Relaxed point defects in LaYO3 (Pnma)

Each is one defect in a periodic cell, named by the atoms that it adds and removes. Nearby atoms may have rearranged, and its site needn't be the most stable one. Unless it was free, the lattice is the bulk crystal's, which may come from another functional.

One interstitial Zn atom (La16O48Y16Zn, charge -1, atomic moments summing to 0.6 μB), loosely relaxed in r2SCAN:
81
Lattice="0 0 11.7679 -6.0896 -8.5273 5.884 6.0896 -8.5273 5.884" pbc="T T T"
La -0.223 -2.129 2.984
O 1.122 -3.773 4
O -1.89 -3.788 4.778
O -0.425 -6.436 5.169
La -2.839 -5.755 5.784
Y 0.099 -4.289 5.893
Y 0.009 -0.05 5.86
Zn -3.163 -8.414 6.004
La 3.386 -6.579 5.993
O 0.374 -2.194 6.623
O 1.908 -8.153 6.939
O 1.827 -5.037 7.037
O -4.502 -7.547 7.324
O 4.883 -7.912 7.647
O -1.189 -4.838 7.686
O 3.462 -10.662 7.998
O -0.81 -8.274 8.103
O -2.687 -10.621 8.152
La 0.343 -6.402 8.742
Y 3.048 -4.297 8.745
Y 3.079 -8.569 8.827
Y -2.991 -8.407 8.84
Y -2.999 -12.798 8.907
La -0.27 -10.556 8.935
Y -3.004 -4.225 8.925
La -0.314 -2.112 8.878
O 2.688 -6.451 9.544
O -3.347 -6.323 9.664
O 1.219 -3.648 9.934
O 1.293 -12.2 10.009
O -4.837 -9.153 9.954
O 1.333 -9.157 10.105
O 4.338 -9.254 10.54
O -1.82 -12.018 10.595
O -1.772 -3.438 10.599
O -1.929 -8.86 10.769
O -0.301 -14.845 10.983
O -0.332 -6.318 11.002
Y -0.065 -12.725 11.729
La 2.715 -10.664 11.673
La -3.31 -10.475 11.703
Y -0.035 -4.21 11.74
Y 0.049 -8.443 11.794
La 3.419 -6.34 11.837
La -2.717 -6.565 11.929
O 0.33 -10.563 12.425
O 0.458 -2.072 12.482
O -4.118 -8.176 12.846
O 1.97 -4.682 12.823
O 1.838 -13.005 12.957
O 1.801 -7.767 12.978
O 4.814 -7.899 13.439
O -1.199 -13.378 13.515
O -1.174 -7.94 13.642
O -1.125 -4.807 13.578
O -2.704 -10.718 13.918
O 3.394 -10.588 13.974
La 0.242 -14.866 14.644
La -0.171 -10.688 14.738
Y 3.039 -8.458 14.685
La 0.284 -6.368 14.675
Y -3.02 -8.636 14.839
O -3.34 -6.386 15.336
O -5.244 -8.8 15.468
O 2.682 -6.354 15.505
O 1.256 -12.155 15.931
O 1.209 -9.072 15.88
O -1.539 -9.708 16.241
O -1.858 -12.664 16.526
O 4.165 -8.867 16.59
O -0.268 -15.004 16.948
La 2.686 -10.445 17.518
Y -6.006 -8.493 17.618
Y 0.095 -12.847 17.686
La -3.175 -11.167 17.67
Y -0.173 -8.581 17.67
O 0.342 -10.733 18.458
O 1.85 -13.536 18.814
O -1.202 -13.381 19.449
La 0.334 -15.028 20.487
Y 3.046 -12.733 20.462

One interstitial Zn atom (La16O48Y16Zn, charge +1, atomic moments summing to 0.7 μB), loosely relaxed in r2SCAN:
81
Lattice="0 0 11.7679 -6.0896 -8.5273 5.884 6.0896 -8.5273 5.884" pbc="T T T"
La -0.283 -2.28 3.027
O 1.231 -3.746 4.152
O -1.854 -3.817 4.751
O -0.217 -6.443 5.111
La -2.478 -6.368 5.682
Y -0.02 -0.108 5.893
La 3.241 -6.429 5.979
Y 0.033 -4.251 5.966
O -3.952 -8.059 6.729
O 0.391 -2.184 6.726
O 1.819 -7.961 7.039
O 1.753 -4.995 7.139
O 4.712 -7.802 7.605
Zn -4.569 -6.435 7.619
O -1.21 -5.022 7.66
O -1.086 -8.15 7.765
O -2.694 -10.692 8.025
O 3.405 -10.655 8.041
La 0.274 -6.539 8.708
Y -3.088 -8.602 8.783
Y 3 -8.618 8.813
Y -3.037 -4.272 8.78
Y 2.844 -4.101 8.807
Y -3.005 -12.779 8.861
La -0.321 -10.563 8.95
La -0.365 -1.967 8.965
O -3.457 -6.45 9.356
O 2.933 -6.357 9.605
O 1.228 -12.077 9.967
O -4.844 -9.291 10.014
O 1.144 -8.977 9.972
O 1.212 -3.433 10.077
O 4.291 -9.217 10.55
O -1.789 -12.041 10.568
O -1.896 -8.998 10.631
O -1.864 -3.691 10.573
O -0.449 -14.881 10.946
O -0.336 -6.34 11.015
La -3.331 -10.587 11.639
Y -0.028 -12.798 11.715
La 2.745 -10.76 11.653
La -2.779 -6.459 11.727
Y -0.036 -16.968 11.817
Y -0.012 -8.506 11.821
Y -0.018 -4.206 11.753
La 3.263 -6.374 12.006
O 0.378 -10.653 12.527
O 0.385 -2.03 12.539
O 2.064 -13.299 12.638
O -4.189 -7.995 12.791
O 1.843 -4.797 12.928
O 1.78 -7.874 12.994
O -1.357 -13.146 13.482
O -1.25 -7.761 13.514
O 4.918 -8.174 13.668
O -1.057 -4.601 13.683
O 3.368 -10.706 13.924
O -2.716 -10.598 13.942
Y -3.039 -8.505 14.637
La 0.318 -6.279 14.573
Y 2.97 -8.578 14.741
La -0.317 -10.782 14.793
La -0.713 -14.68 15.061
O -3.401 -6.353 15.34
O 2.69 -6.427 15.43
O 1.086 -12.388 15.77
O -5.012 -8.875 15.752
O 1.244 -9.335 15.919
O -1.805 -12.293 16.434
O -1.834 -9.08 16.452
O 4.228 -9.137 16.542
O -0.426 -14.984 17.303
La 2.751 -10.725 17.548
La -3.351 -10.581 17.558
Y 0.031 -8.618 17.635
Y 0.003 -12.774 17.761
O 0.37 -10.699 18.455
O 1.99 -13.312 18.629
O -1.2 -13.43 19.512
La 0.249 -15.078 20.491
Y 2.996 -12.768 20.521

One interstitial H atom (HLa16O48Y16, charge +1), loosely relaxed in r2SCAN:
81
Lattice="0 0 11.7679 -6.0896 -8.5273 5.884 6.0896 -8.5273 5.884" pbc="T T T"
Y -0.002 -0.003 0.016
La -0.303 -2.117 3.031
O 1.143 -3.698 4.032
O -1.856 -3.605 4.753
O -0.384 -6.398 5.118
La 3.353 -6.395 5.914
Y -0.018 -4.251 5.868
La -2.753 -6.394 6.024
O 0.385 -2.136 6.642
O 1.854 -7.927 7.006
O 1.852 -4.868 7.008
O -4.265 -7.893 7.09
O -1.215 -7.922 7.669
O 4.923 -7.925 7.715
O -1.218 -4.874 7.667
O -2.679 -10.701 8.023
O 3.411 -10.65 8.073
La 0.354 -6.397 8.625
Y -3.04 -8.661 8.789
Y 3.054 -8.507 8.816
Y 3.054 -4.287 8.816
Y 3.04 -12.767 8.883
La -0.271 -10.681 8.909
La -0.271 -2.109 8.91
O -3.127 -6.394 9.628
O 2.662 -6.396 9.597
H -2.144 -6.394 9.73
O 1.191 -9.126 9.949
O 1.188 -3.667 9.948
O 1.196 -12.173 10.004
O -4.876 -9.111 9.972
O -1.821 -9.257 10.568
O 4.227 -9.067 10.635
O -1.824 -3.532 10.57
O -1.912 -12.307 10.666
O -0.556 -6.396 10.851
O -0.339 -14.923 11.025
La 2.716 -10.577 11.636
La -3.326 -10.713 11.692
Y -0.036 -8.512 11.718
Y -0.039 -4.28 11.719
Y -0.004 -12.787 11.784
Y -6.082 -8.524 11.771
La 3.378 -6.391 11.857
La -2.78 -6.4 12.138
O 0.341 -10.639 12.532
O 0.337 -2.151 12.531
O 1.833 -7.917 12.855
O 1.838 -4.864 12.85
O 1.826 -13.424 12.971
O -4.281 -7.936 12.997
O -1.247 -7.891 13.524
O -1.25 -4.909 13.521
O -1.166 -13.394 13.601
O 4.894 -7.923 13.567
O 3.413 -10.619 13.904
O -2.675 -10.673 13.958
La 0.306 -14.923 14.582
La 0.283 -6.398 14.634
Y 3.049 -12.658 14.672
Y 3.023 -8.511 14.679
Y 3.024 -4.28 14.683
La -0.297 -10.673 14.799
Y -3.049 -8.553 14.768
O 2.649 -6.395 15.438
O -3.382 -6.396 15.485
O 1.147 -9.093 15.8
O 1.213 -12.209 15.856
O -4.891 -9.148 15.89
O -1.872 -12.262 16.529
O -1.853 -9.194 16.519
O 4.184 -9.013 16.542
O -0.278 -14.923 16.866
La -3.376 -10.747 17.525
La 2.759 -10.6 17.576
Y -0.017 -8.544 17.635
Y 0.009 -12.794 17.654
O 0.384 -10.657 18.412
O 1.812 -13.386 18.876
O -1.192 -13.394 19.454
La 0.288 -14.923 20.504

One interstitial H atom (HLa16O48Y16, charge -1), loosely relaxed in r2SCAN:
81
Lattice="0 0 11.7679 -6.0896 -8.5273 5.884 6.0896 -8.5273 5.884" pbc="T T T"
Y -2.972 -4.191 2.936
La -0.24 -2.011 2.989
O 1.218 -3.597 4.127
O -1.635 -3.223 4.422
O -0.467 -6.285 5.162
Y -0.002 -8.459 5.928
La -2.917 -6.638 5.884
Y -0.204 -4.173 5.9
La 3.312 -6.222 5.976
H -2.451 -4.322 6.391
O 0.312 -2.039 6.661
O 1.916 -4.602 6.924
O -4.215 -8.245 6.981
O 1.787 -7.735 7.057
O 4.932 -8.048 7.709
O -1.249 -7.813 7.678
O 3.382 -10.618 7.964
O -2.712 -10.689 8.077
O -0.792 -4.522 8.1
Y -3.026 -4.319 8.659
Y 3.002 -8.537 8.751
La 0.316 -6.368 8.773
La -0.3 -10.799 8.909
Y -3.006 -8.559 8.868
La -0.276 -2.249 8.955
O -3.355 -6.414 9.57
O 2.67 -6.375 9.551
O 1.188 -9.199 9.933
O 1.222 -12.313 10.001
O -4.948 -8.954 9.957
O 1.309 -3.652 10.104
O -1.81 -9.333 10.584
O -1.911 -12.413 10.704
O 4.143 -8.825 10.702
O -1.941 -3.916 10.708
O -0.354 -14.989 10.974
O -0.337 -6.493 11.043
La -3.406 -10.846 11.668
La 2.812 -10.53 11.673
Y -0.037 -8.619 11.739
Y 0.032 -12.861 11.84
La 3.305 -6.565 11.8
La -2.755 -6.214 11.799
Y 0.042 -4.329 11.809
O 0.427 -10.758 12.543
O 0.325 -2.207 12.473
O 1.93 -8.16 12.822
O -4.263 -7.75 12.924
O 1.818 -5.041 12.969
O 1.583 -13.799 13.114
O -1.263 -13.493 13.557
O 4.87 -7.799 13.581
O -1.197 -4.971 13.567
O -1.078 -8.121 13.653
O -2.68 -10.641 13.922
O 3.413 -10.66 13.966
Y -3.073 -8.52 14.628
La 0.272 -15.022 14.661
Y -3.017 -12.75 14.735
Y 3.081 -8.533 14.732
La 0.275 -6.479 14.676
Y 3.003 -4.291 14.684
La -0.279 -10.563 14.792
O -3.397 -6.362 15.394
O 2.653 -6.409 15.48
O 1.241 -12.129 15.818
O -4.869 -9.127 15.844
O 1.127 -8.965 15.819
O -1.769 -11.992 16.428
O 4.266 -9.294 16.448
O -1.948 -8.903 16.571
O -0.381 -14.827 16.96
La 2.731 -10.814 17.493
La -3.377 -10.538 17.548
Y -0.04 -12.717 17.608
Y 6.013 -8.571 17.604
Y 0.027 -16.99 17.71
O 0.337 -10.568 18.405
O 1.925 -13.148 18.712
O -1.069 -13.15 19.562
La 0.318 -14.817 20.501

One interstitial H atom (HLa16O48Y16, charge -3, atomic moments summing to 1.1 μB), relaxed in r2SCAN:
81
Lattice="0 0 11.7679 -6.0896 -8.5273 5.884 6.0896 -8.5273 5.884" pbc="T T T"
La -0.248 -2.154 3.028
O 1.169 -3.744 4.119
O -1.616 -3.296 4.458
O -0.47 -6.325 5.233
Y 0.012 -8.493 5.873
La -2.939 -6.571 5.853
La 3.387 -6.19 6.004
Y -0.199 -4.211 6.002
H -2.318 -4.246 6.544
O 0.243 -2.046 6.66
O 1.953 -4.579 6.907
O -4.224 -8.192 7.034
O 1.797 -7.731 7.027
O 4.852 -7.83 7.627
O -1.105 -8.198 7.795
O 3.342 -10.581 7.967
O -2.752 -10.729 8.109
O -0.572 -4.403 8.286
La 0.276 -6.491 8.743
Y -2.88 -4.441 8.655
La -0.366 -10.582 8.842
Y 3.03 -8.508 8.75
Y 2.967 -12.642 8.905
Y -3.049 -8.531 8.908
La -0.273 -2.148 8.963
O 0.757 -12.525 9.491
O 2.668 -6.321 9.556
O -3.404 -6.471 9.695
O 1.143 -9.057 9.867
O -4.85 -9.204 10.05
O 1.413 -3.478 10.209
O -1.809 -9.303 10.632
O 4.212 -8.866 10.626
O -1.945 -12.429 10.696
O -1.945 -3.935 10.758
O -0.3 -14.969 10.967
O -0.315 -6.457 11.029
La -3.412 -10.844 11.641
Y 0.157 -12.806 11.674
La 2.985 -10.528 11.846
Y 0.01 -8.589 11.761
Y -6.04 -8.467 11.777
Y 0.048 -4.291 11.773
La 3.343 -6.523 11.86
La -2.713 -6.218 11.905
O 0.474 -10.727 12.459
O 0.319 -2.17 12.491
O 1.961 -8.155 12.846
O -4.275 -7.774 12.928
O 1.73 -5.074 13.017
O 1.601 -13.745 13.108
O -1.2 -13.283 13.534
O -1.119 -7.937 13.591
O 4.865 -7.935 13.571
O -1.2 -4.805 13.604
O -2.683 -10.6 13.896
O 3.387 -10.699 14.157
La 0.261 -14.841 14.617
Y -3.042 -8.501 14.63
Y -3.063 -12.715 14.735
La -0.239 -10.729 14.731
La 0.217 -6.318 14.7
Y 3.013 -4.327 14.686
Y 3.048 -8.526 14.787
O -3.377 -6.311 15.292
O 2.63 -6.436 15.525
O 1.185 -12.284 15.765
O 1.147 -9.139 15.831
O -4.851 -9.047 15.867
O -1.746 -11.985 16.388
O 4.264 -9.25 16.506
O -1.938 -8.896 16.554
O -0.377 -14.871 16.915
La 2.714 -10.848 17.46
Y -0.049 -12.762 17.606
La -3.359 -10.508 17.554
Y 6.024 -8.546 17.646
O 0.324 -10.624 18.344
O 1.916 -13.163 18.665
O -1.365 -13.476 19.271
La 0.302 -14.834 20.458

One interstitial H atom (HLa16O48Y16, charge -2, atomic moments summing to 0.6 μB), relaxed in r2SCAN:
81
Lattice="0 0 11.7679 -6.0896 -8.5273 5.884 6.0896 -8.5273 5.884" pbc="T T T"
La -0.257 -1.973 3.003
O 1.196 -3.529 4.103
O -1.929 -3.856 4.768
O -0.452 -6.424 5.258
La -2.917 -6.162 5.84
Y 0.022 -4.239 5.864
Y -0.195 -8.558 6.005
La 3.339 -6.547 5.963
H -2.319 -8.445 6.5
O 0.341 -2.119 6.616
O 1.982 -8.191 6.872
O 1.806 -5.021 7.009
O -4.473 -7.595 7.142
O 4.911 -8.101 7.733
O -1.068 -4.489 7.809
O 3.407 -10.72 8.009
O -2.709 -10.589 8.124
O -0.554 -8.395 8.278
Y -2.851 -8.336 8.617
La 0.255 -6.25 8.719
Y 3.055 -4.283 8.737
Y -3.071 -12.727 8.855
La -0.276 -10.706 8.894
Y 2.988 -8.599 8.852
La -0.311 -2.215 8.89
O 2.643 -6.473 9.553
O -3.43 -6.286 9.668
O 1.161 -12.443 9.89
O -4.927 -8.931 9.883
O 1.145 -3.781 9.885
O 1.4 -9.409 10.166
O -1.829 -12.043 10.589
O 4.308 -9.258 10.563
O -1.806 -3.487 10.63
O -1.975 -8.825 10.741
O -0.338 -14.899 10.968
O -0.333 -6.343 11.001
La -3.373 -10.465 11.567
La 2.736 -10.782 11.693
Y 0.06 -8.502 11.699
Y -0.08 -12.768 11.765
Y 6.04 -8.516 11.771
La 3.335 -6.234 11.811
Y -0.021 -4.227 11.788
La -2.72 -6.556 11.852
O 0.323 -10.628 12.458
O 0.418 -2.084 12.517
O -4.186 -8.129 12.836
O 1.968 -4.612 12.804
O 1.895 -13.078 12.876
O 1.803 -7.755 12.933
O -1.24 -13.542 13.501
O 4.891 -7.825 13.548
O -1.115 -8.074 13.595
O -1.153 -4.975 13.556
O -2.696 -10.753 13.823
O 3.354 -10.55 13.998
La 0.282 -15.046 14.644
Y -3.004 -4.282 14.604
La -0.221 -10.551 14.75
Y -3.05 -8.651 14.694
Y 3.065 -8.433 14.657
La 0.239 -6.546 14.716
Y 3.041 -12.75 14.774
O -3.358 -6.498 15.306
O 2.631 -6.304 15.476
O 1.143 -8.921 15.829
O 1.241 -12.049 15.904
O -4.817 -9.223 15.916
O -1.67 -9.464 16.237
O 4.191 -8.902 16.54
O -1.945 -12.441 16.556
O -0.397 -14.935 16.936
La 2.69 -10.464 17.522
Y 0.044 -12.797 17.617
La -3.268 -10.736 17.589
Y -6.045 -8.509 17.632
O 0.322 -10.705 18.385
O 1.826 -13.512 18.775
O -1.158 -13.254 19.489
La 0.329 -14.808 20.484

One interstitial H atom (HLa16O48Y16, atomic moments summing to 0.7 μB), loosely relaxed in r2SCAN:
81
Lattice="0 0 11.7679 -6.0896 -8.5273 5.884 6.0896 -8.5273 5.884" pbc="T T T"
Y -2.998 -4.232 2.971
La -0.278 -2.02 3.007
O 1.222 -3.575 4.099
O -1.72 -3.352 4.592
O -0.425 -6.305 5.148
Y 0.025 -8.469 5.929
La -2.835 -6.643 5.912
Y -0.051 -4.201 5.858
La 3.346 -6.252 5.968
H -2.422 -4.217 6.298
O 0.366 -2.052 6.644
O 1.931 -4.639 6.936
O -4.202 -8.196 6.974
O 1.805 -7.744 7.055
O 4.94 -8.064 7.712
O -1.231 -7.824 7.684
O -0.986 -4.599 7.888
O 3.403 -10.639 8.047
O -2.691 -10.673 8.072
Y 3.003 -8.514 8.763
La 0.304 -6.332 8.762
La -0.296 -10.78 8.905
Y -3.009 -8.55 8.872
La -0.292 -2.246 8.909
O -3.389 -6.406 9.592
O 2.665 -6.379 9.563
O 1.189 -9.184 9.949
O -4.974 -8.951 9.916
O 1.182 -12.312 9.969
O 1.2 -3.746 9.995
O -1.826 -9.299 10.593
O -1.901 -12.402 10.697
O 4.156 -8.861 10.69
O -1.934 -3.889 10.708
O -0.35 -14.991 10.999
O -0.358 -6.469 11.023
La -3.344 -10.813 11.683
La 2.747 -10.461 11.681
Y -0.058 -8.582 11.734
Y 0.048 -12.847 11.823
La 3.323 -6.535 11.818
La -2.757 -6.239 11.838
Y 0.037 -4.323 11.814
O 0.384 -10.728 12.532
O 0.341 -2.206 12.51
O 1.921 -8.145 12.824
O -4.266 -7.761 12.932
O 1.829 -5.024 12.949
O 1.73 -13.686 13.033
O -1.22 -13.487 13.569
O -1.113 -8.1 13.637
O 4.872 -7.821 13.571
O -1.199 -4.956 13.587
O -2.671 -10.653 13.942
O 3.389 -10.661 13.954
La 0.29 -15.034 14.643
Y -3.088 -8.528 14.644
Y -3.006 -12.77 14.743
Y 3.012 -12.815 14.652
Y 3.079 -8.531 14.745
La 0.287 -6.499 14.655
Y 3.011 -4.28 14.673
La -0.29 -10.55 14.79
O -3.41 -6.385 15.429
O 2.671 -6.398 15.477
O 1.228 -12.097 15.849
O -4.881 -9.183 15.844
O 1.112 -8.941 15.798
O -1.804 -12.014 16.46
O 4.255 -9.292 16.464
O -1.945 -8.91 16.585
O -0.373 -14.838 16.922
Y -0.042 -12.727 17.613
La 2.747 -10.801 17.561
La -3.364 -10.549 17.565
Y 6.027 -8.586 17.604
Y 0.037 -16.996 17.696
O 0.362 -10.576 18.409
O 1.921 -13.165 18.731
O -1.091 -13.186 19.537
La 0.298 -14.824 20.51

One interstitial Ni atom (La16NiO48Y16, charge +2, atomic moments summing to 1.9 μB), relaxed in r2SCAN:
81
Lattice="0 0 11.7679 -6.0896 -8.5273 5.884 6.0896 -8.5273 5.884" pbc="T T T"
Y -2.969 -4.255 3.02
La -0.251 -2.098 2.986
O 1.277 -3.6 4.012
O -1.723 -3.555 4.84
O -0.373 -6.468 4.972
Y 0.261 -4.54 5.656
Y -6.072 -8.534 5.89
La -2.753 -6.474 5.974
La 3.446 -6.354 5.953
O 0.253 -2.196 6.636
Ni -1.505 -2.979 6.68
O 1.993 -4.752 6.94
O -4.172 -8.059 6.972
O 1.827 -7.8 7.013
O -1.178 -4.734 7.507
O -1.208 -7.851 7.643
O 4.916 -7.974 7.674
O -2.681 -10.685 8.05
O 3.433 -10.648 8.133
Y 3.033 -8.495 8.731
La 0.296 -6.379 8.736
La -0.328 -10.765 8.836
Y -3.035 -8.551 8.835
Y -3.08 -4.316 8.847
La -0.21 -2.154 9.131
O 2.636 -6.397 9.538
O -3.37 -6.412 9.609
O 1.111 -9.071 9.893
O -4.999 -9 9.896
O 1.259 -12.113 10.044
O 1.211 -3.747 9.977
O -1.895 -9.278 10.583
O -1.817 -3.747 10.621
O -1.909 -12.392 10.711
O 4.079 -8.894 10.718
O -0.31 -14.961 10.999
O -0.392 -6.424 10.982
La 2.39 -10.383 11.457
La -3.312 -10.8 11.698
Y -0.176 -8.532 11.705
Y 0.037 -12.836 11.808
La 3.319 -6.571 11.774
Y 0.054 -4.324 11.809
La -2.783 -6.322 11.899
O 0.251 -10.672 12.51
O 0.37 -2.178 12.484
O 1.821 -8.126 12.828
O -4.305 -7.852 12.95
O 1.868 -5.037 12.924
O 1.824 -13.527 12.976
O -1.27 -7.911 13.495
O -1.15 -13.435 13.607
O 4.875 -7.855 13.564
O -1.135 -4.853 13.628
O 3.47 -10.71 13.865
O -2.711 -10.662 13.96
La 0.345 -6.533 14.485
La 0.315 -14.995 14.65
Y -2.995 -12.803 14.731
Y 3.08 -8.569 14.708
Y -3.051 -8.517 14.691
Y 3.078 -4.328 14.665
La -0.31 -10.658 14.835
O -3.42 -6.372 15.474
O 2.69 -6.441 15.473
O 1.18 -9.108 15.78
O 1.247 -12.164 15.876
O -4.851 -9.141 15.881
O -1.796 -12.126 16.492
O 4.301 -9.242 16.461
O -1.841 -9.087 16.494
O -0.352 -14.895 16.933
Y 0.002 -12.782 17.645
La 2.786 -10.769 17.593
La -3.299 -10.597 17.559
Y 0.047 -8.528 17.628
Y 0.001 -17.042 17.675
O 0.407 -10.627 18.389
O 1.973 -13.214 18.778
O -1 -13.167 19.601
La 0.318 -14.9 20.496

One interstitial Ni atom (La16NiO48Y16, charge +4, atomic moments summing to 1.9 μB), loosely relaxed in r2SCAN:
81
Lattice="0 0 11.7679 -6.0896 -8.5273 5.884 6.0896 -8.5273 5.884" pbc="T T T"
La -0.23 -2.273 2.934
O 1.268 -3.731 4.049
O -1.794 -3.784 4.941
O -0.361 -6.509 5.027
Y 0.342 -4.574 5.76
La 3.453 -6.538 5.893
La -2.697 -6.422 5.909
Y -6.001 -8.453 5.953
O -0.236 -2.48 6.633
Ni -1.898 -3.4 6.706
O 1.931 -8.078 6.904
O 2.079 -4.887 6.906
O -4.288 -7.662 7.103
O -1.185 -4.909 7.597
O -1.178 -8.045 7.665
O 4.883 -7.843 7.672
O -2.726 -10.692 8.034
O 3.429 -10.623 8.225
Y 2.995 -12.784 8.848
Y -3.139 -8.558 8.776
Y 3.086 -8.467 8.77
La 0.279 -6.581 8.817
Y 3.042 -4.288 8.786
La -0.379 -10.549 8.854
Y -3.07 -4.346 9.037
La -0.26 -1.991 9.098
O 2.635 -6.376 9.528
O -3.428 -6.434 9.576
O 1.026 -8.871 9.888
O 1.234 -11.94 9.983
O -4.94 -9.236 10.013
O 1.231 -3.622 9.986
O -1.771 -12.134 10.566
O -1.975 -9.046 10.639
O -1.819 -3.475 10.574
O 4.009 -8.853 10.756
O -0.289 -14.853 11.009
O -0.507 -6.33 10.994
La 2.325 -10.299 11.462
La -3.277 -10.666 11.63
Y 0.011 -12.736 11.695
Y -0.035 -4.254 11.739
Y 5.97 -8.677 11.781
Y -0.187 -8.431 11.804
La 3.338 -6.429 11.786
La -2.948 -6.58 11.877
O 0.206 -10.57 12.478
O 0.393 -2.085 12.478
O 2.459 -12.805 12.651
O -4.299 -8.207 12.908
O 1.804 -8.035 12.854
O 1.824 -4.899 12.887
O -1.327 -7.726 13.515
O -0.977 -13.205 13.651
O 4.995 -8.199 13.733
O -1.068 -4.562 13.746
O 3.527 -10.779 13.834
O -2.726 -10.682 13.92
La 0.305 -6.319 14.488
Y -3.003 -8.573 14.728
Y 3.005 -8.553 14.699
La 0.211 -14.898 14.794
La -0.327 -10.852 14.801
O 2.648 -6.467 15.429
O -3.406 -6.383 15.479
O 1.091 -12.496 15.774
O 1.295 -9.397 15.867
O -4.84 -9.034 15.918
O -1.784 -9.285 16.44
O -1.862 -12.371 16.537
O 4.249 -8.998 16.55
O -0.302 -15.045 17.053
La -3.312 -10.781 17.508
Y 0.019 -8.622 17.57
Y 0.016 -12.838 17.734
La 2.799 -10.518 17.667
O 0.396 -10.725 18.417
O 1.874 -13.471 18.858
O -1.194 -13.528 19.45
La 0.296 -15.07 20.482
Y -2.98 -12.845 20.548

One interstitial Ni atom (La16NiO48Y16), loosely relaxed in r2SCAN:
81
Lattice="0 0 11.7679 -6.0896 -8.5273 5.884 6.0896 -8.5273 5.884" pbc="T T T"
La -0.289 -2.184 3.044
O 1.142 -3.742 4.09
O -1.828 -3.431 4.735
O -0.419 -6.353 5.195
La -2.814 -6.843 5.811
Y 0.076 -8.501 5.891
Ni -3.036 -4.255 5.897
La 3.398 -6.228 6.01
Y -0.065 -4.256 5.955
O 0.336 -2.073 6.645
O -4.22 -8.219 7.021
O 1.831 -7.772 7.041
O 1.944 -4.637 6.958
O -1.169 -7.997 7.725
O 4.893 -7.844 7.671
O -0.894 -4.592 8.01
O -2.672 -10.717 8.084
O 3.393 -10.607 8.095
Y 3.056 -8.468 8.774
La 0.319 -6.436 8.773
Y -2.984 -4.307 8.808
Y 2.995 -12.737 8.876
La -0.306 -10.604 8.877
Y -3.048 -8.569 8.894
La -0.276 -2.161 8.908
O -3.379 -6.435 9.588
O 2.681 -6.322 9.577
O 0.901 -12.443 9.654
O 1.171 -9.042 9.929
O -4.885 -9.201 9.995
O 1.297 -3.565 10.096
O -1.815 -9.28 10.613
O -1.936 -12.415 10.713
O 4.218 -8.806 10.653
O -1.935 -3.882 10.76
O -0.315 -14.965 11.026
O -0.358 -6.422 11.025
Y 0.079 -12.783 11.711
La -3.38 -10.817 11.654
Y -6.016 -8.468 11.765
Y -0.067 -8.533 11.765
Y 0.041 -4.29 11.802
La 2.82 -10.191 11.86
La 3.382 -6.467 11.87
La -2.736 -6.239 11.864
O 0.424 -10.681 12.467
O 0.329 -2.18 12.552
O 1.843 -13.602 12.941
O 1.933 -8.089 12.87
O -4.25 -7.787 12.897
O 1.8 -5.01 12.973
O -1.121 -13.295 13.584
O 4.893 -7.975 13.58
O -1.171 -7.907 13.573
O -1.16 -4.772 13.671
O -2.658 -10.633 13.903
O 3.403 -10.646 14.107
La 0.307 -14.872 14.613
Y -3.061 -8.545 14.593
Y -3.026 -12.735 14.744
La 0.276 -6.377 14.671
Y 3.039 -4.308 14.686
La -0.262 -10.675 14.761
Y 3.063 -8.493 14.833
O -3.399 -6.392 15.334
O 2.678 -6.405 15.53
O 1.182 -12.246 15.776
O 1.112 -9.048 15.787
O -4.892 -9.059 15.85
O -1.785 -12.033 16.461
O 4.236 -9.234 16.549
O -1.934 -8.946 16.556
O -0.318 -14.859 16.872
Y -0.021 -12.757 17.631
La 2.762 -10.81 17.598
La -3.369 -10.581 17.565
Y 6.022 -8.573 17.667
O 0.374 -10.613 18.384
O 1.96 -13.147 18.679
O -1.278 -13.469 19.338
La 0.284 -14.88 20.523

One interstitial Ni atom (La16NiO48Y16, charge -2), loosely relaxed in r2SCAN:
81
Lattice="0 0 11.7679 -6.0896 -8.5273 5.884 6.0896 -8.5273 5.884" pbc="T T T"
La -0.343 -2.21 3.074
O 1.169 -3.748 4.095
O -1.824 -3.75 4.705
O -0.341 -6.469 5.069
La -2.641 -6.322 5.816
Y 0.048 -4.298 5.943
Y -0.033 -0.1 5.901
Y -5.923 -8.359 5.998
La 3.306 -6.524 5.99
O -3.677 -8.459 6.374
O 0.34 -2.205 6.694
O 1.94 -8.235 6.845
O 1.722 -5.113 7.114
O 4.695 -7.862 7.573
O -1.25 -4.925 7.611
O -1.109 -8.135 7.72
O 3.382 -10.654 8.072
O -2.742 -10.654 8.158
Y -3.235 -8.371 8.668
Y 2.95 -12.747 8.798
Y 2.947 -8.565 8.819
Y -3.098 -4.35 8.821
Y 2.841 -4.213 8.773
Y -3.021 -12.782 8.902
La -0.081 -6.485 8.915
La -0.429 -10.474 8.96
La -0.411 -1.986 8.985
O -2.592 -6.399 9.64
O 2.924 -6.395 9.583
O 1.169 -12.029 9.931
O 1.063 -8.874 9.933
O -4.865 -9.212 10.009
O 1.188 -3.487 10.041
O 4.291 -9.207 10.52
O -1.808 -12.021 10.588
O -1.858 -8.976 10.631
O -1.83 -3.581 10.575
O -0.454 -14.853 10.896
O -0.202 -6.306 11.252
La -3.326 -10.488 11.599
Y -0.024 -12.781 11.713
La 2.769 -10.803 11.728
Y -0.027 -4.116 11.794
Y 0.015 -8.536 11.865
La -2.654 -6.461 11.916
La 3.272 -6.306 11.916
O 0.349 -10.632 12.547
O 2.103 -12.991 12.552
O 0.345 -2.005 12.578
O -4.151 -8.093 12.798
O 1.875 -4.7 12.918
O 1.814 -7.841 12.978
Ni 1.442 -14.758 13.409
O -1.388 -13.218 13.44
O 4.882 -8.153 13.626
O -1.242 -7.833 13.578
O -1.153 -4.668 13.641
O -2.757 -10.654 13.906
O 3.359 -10.692 13.995
La 0.286 -6.271 14.567
Y -3.057 -8.578 14.722
Y 2.967 -8.549 14.731
La -0.357 -10.824 14.83
La -0.499 -14.766 14.937
O -3.413 -6.378 15.369
O 2.627 -6.413 15.463
O -5.101 -8.814 15.643
O 1.099 -12.424 15.83
O 1.227 -9.328 15.87
O -1.679 -9.372 16.29
O -1.821 -12.407 16.435
O 4.237 -9.037 16.539
O -0.41 -15.003 17.257
La 2.77 -10.565 17.566
Y -0.015 -8.602 17.593
La -3.265 -10.696 17.657
Y 0.019 -12.803 17.765
O 0.274 -10.708 18.443
O 1.897 -13.42 18.751
O -1.267 -13.453 19.477
La 0.26 -15.092 20.47
